Relaxed point defects in NY2S2Na (P-3m1)

Each is one defect in a periodic cell, named by the atoms that it adds and removes. Nearby atoms may have rearranged, and its site needn't be the most stable one. Unless it was free, the lattice is the bulk crystal's, which may come from another functional.

One N vacancy (N11Na12S24Y24), relaxed in r2SCAN:
71
Lattice="7.4688 0 -9.6276 -3.7344 6.4682 -9.6276 0 0 28.8828" pbc="T T T"
S 1.859 5.399 -12.612
Y 3.716 4.333 -10.995
N 1.867 3.234 -9.628
N 0.009 6.467 -9.628
Y 3.736 2.155 -8.259
Y 1.893 5.383 -8.259
Y -1.747 5.319 -8.208
S 5.627 1.064 -6.688
S 0.041 4.284 -6.62
S 3.747 4.309 -6.646
Na 3.734 0 -4.814
Na -1.867 3.234 -4.814
Na 1.884 3.221 -4.804
Na -0.003 6.447 -4.824
S 3.779 2.177 -3.007
S -1.871 5.379 -2.984
S 1.87 5.378 -2.981
S 0.001 2.128 -2.939
Y 1.989 1.147 -1.419
Y 5.629 1.083 -1.367
Y 0 4.31 -1.369
Y 3.753 4.331 -1.368
N -1.871 3.243 0
N 1.873 3.242 0
Y 3.733 2.155 1.369
Y 0.001 2.296 1.419
Y -1.874 5.416 1.368
Y 1.876 5.416 1.367
S 1.843 1.063 2.939
S 5.593 1.069 2.981
S 3.723 4.31 2.984
S 0.004 4.362 3.007
Na 0 0 4.807
Na -1.848 3.242 4.804
Na 1.867 3.234 4.814
Na 5.582 3.226 4.824
S 3.731 2.107 6.62
S 0.012 2.159 6.644
S -1.858 5.399 6.646
S 1.892 5.405 6.688
Y 3.733 4.172 8.208
Y 1.858 1.052 8.261
Y 5.609 1.052 8.259
Y 0.002 4.313 8.259
N 0 0 9.626
N 3.734 0 9.628
N -1.867 3.234 9.628
N 1.862 3.226 9.628
N 5.606 3.226 9.628
Y -0.019 2.137 10.996
Y 3.734 2.158 10.996
Y 1.746 5.321 11.047
Y -1.894 5.385 10.995
S 1.864 1.09 12.609
S 5.605 1.089 12.612
S -0.045 4.291 12.635
S 3.734 4.341 12.567
Na 0 0 14.441
Na 1.85 3.247 14.431
Na 3.737 0.021 14.452
S 3.694 2.184 16.248
S -0.012 2.159 16.274
S -1.892 5.404 16.316
Y 5.481 1.149 17.836
Y 1.842 1.085 17.887
Y -0.002 4.313 17.886
N 0 0 19.256
N 3.725 0.001 19.255
Y 0.018 2.135 20.622
S 1.875 1.069 22.239
Na 0 0 24.076
